Relaxed structures from a DFT study of the aqueous cleavage of the Si-Si bond of SiH2(OH)-Si(GeH3)3 (a cluster model of SiGe) by water; 3 further explicit waters

They can include metastable forms and fragments. Learned potentials proposed many of the starting structures.

The reactants' complex (3 Ge, 20 H, 5 O and 2 Si atoms, singlet), relaxed in B3LYP-D4 in a continuum of water:
30
pbc="F F F"
O 1.152 1.865 -0.826
Si 2.168 0.554 -0.678
Si 1.041 -1.366 0.051
Ge -0.452 -2.162 -1.649
Ge -0.193 -0.898 2.049
Ge 2.662 -3.062 0.525
O 0.165 2.84 1.441
O -1.02 1.547 -2.498
O -2.537 2.827 1.199
O -2.946 0.893 -0.675
H 0.766 2.235 0.023
H 3.277 0.875 0.264
H 2.743 0.335 -2.029
H -0.179 -1.461 -2.998
H -0.277 -3.682 -1.863
H -1.924 -1.905 -1.266
H -1.519 -0.184 1.725
H -0.525 -2.207 2.798
H 0.62 0.006 3.002
H 3.627 -2.612 1.642
H 1.961 -4.357 0.986
H 3.501 -3.392 -0.729
H 0.399 2.241 2.167
H -2.671 0.041 -0.301
H -0.222 1.686 -1.933
H -0.811 0.761 -3.027
H -2.993 2.562 2.012
H -0.828 2.822 1.401
H -2.729 2.103 0.547
H -2.257 1.095 -1.359

The products' complex (3 Ge, 20 H, 5 O and 2 Si atoms, singlet), relaxed in B3LYP-D4 in a continuum of water:
30
pbc="F F F"
O -1.299 -1.995 1.579
Si 0.06 -1.944 2.483
Si -0.558 1.416 -0.636
Ge 1.44 2.553 0.022
Ge -1.5 2.418 -2.59
Ge -2.11 1.522 1.179
O -1.224 -2.712 -0.98
O 1.099 -0.712 2.071
O 2.807 -0.995 -0.096
O 1.363 -2.577 -1.792
H -1.256 -2.249 0.612
H -0.386 -1.766 3.881
H 0.888 -3.155 2.294
H 1.248 4.082 -0.052
H 2.63 2.171 -0.886
H 1.817 2.191 1.475
H -2.787 1.685 -3.024
H -1.86 3.892 -2.31
H -0.507 2.383 -3.772
H -3.331 0.606 0.954
H -1.435 1.117 2.507
H -2.622 2.971 1.336
H 1.791 -3.446 -1.771
H -1.701 -2.054 -1.509
H 2.222 -0.812 0.674
H -0.227 -0.001 -0.93
H 2.973 -0.128 -0.498
H 1.901 -2.009 -1.183
H 0.844 0.206 2.256
H -0.282 -2.657 -1.293

An intermediate (3 Ge, 20 H, 5 O and 2 Si atoms, singlet), relaxed in B3LYP-D4 in a continuum of water:
30
pbc="F F F"
O 1.514 -0.118 2.228
Si 0.637 -1.396 2.808
Si -0.643 0.916 -1.192
Ge -1.596 2.25 -2.963
Ge -2.719 0.078 -0.297
Ge -0.331 2.701 0.397
O 1.778 -1.147 -1.556
O -0.288 -2.125 1.644
O 3.421 -0.418 0.269
O 0.811 -3.31 -0.581
H 1.056 0.731 2.073
H -0.24 -0.928 3.902
H 1.629 -2.404 3.212
H -2.174 1.379 -4.115
H -2.758 3.207 -2.565
H -0.542 3.166 -3.648
H -2.531 -0.695 1.049
H -3.413 -0.957 -1.227
H -3.82 1.125 0.04
H 0.067 2.184 1.818
H 0.827 3.666 0.014
H -1.553 3.624 0.678
H 2.475 -0.84 -0.862
H 0.992 -0.462 -1.491
H -1.122 -1.691 1.376
H 0.352 -2.969 0.223
H 3.855 0.43 0.089
H 2.804 -0.248 1.022
H 1.394 -2.041 -1.214
H 0.117 -3.706 -1.132

An intermediate (3 Ge, 20 H, 5 O and 2 Si atoms, singlet), relaxed in B3LYP-D4 in a continuum of water:
30
pbc="F F F"
O 0.3 -2.417 -0.495
Si -0.252 -1.2 -1.62
Si -0.953 0.933 -0.856
Ge 0.379 2.81 -1.514
Ge -0.933 0.954 1.54
Ge -3.217 1.39 -1.483
O 0.755 -1.862 3.598
O 1.498 -0.731 -1.729
O 2.015 -2.08 1.33
O 2.826 0.12 0.366
H -0.447 -2.926 -0.146
H -0.319 -1.413 -3.107
H -1.7 -1.742 -1.412
H 1.804 2.736 -0.916
H -0.226 4.163 -1.068
H 0.54 2.878 -3.052
H 0.503 1.085 2.1
H -1.755 2.124 2.133
H -1.526 -0.351 2.128
H -3.678 2.79 -1.011
H -3.407 1.347 -3.018
H -4.2 0.362 -0.877
H 1.306 -2.259 0.587
H -0.12 -1.468 3.439
H 2.323 -0.108 -0.48
H 1.637 -0.133 -2.478
H 0.573 -2.725 4.003
H 1.522 -1.994 2.213
H 2.404 -1.156 1.075
H 2.349 0.873 0.75
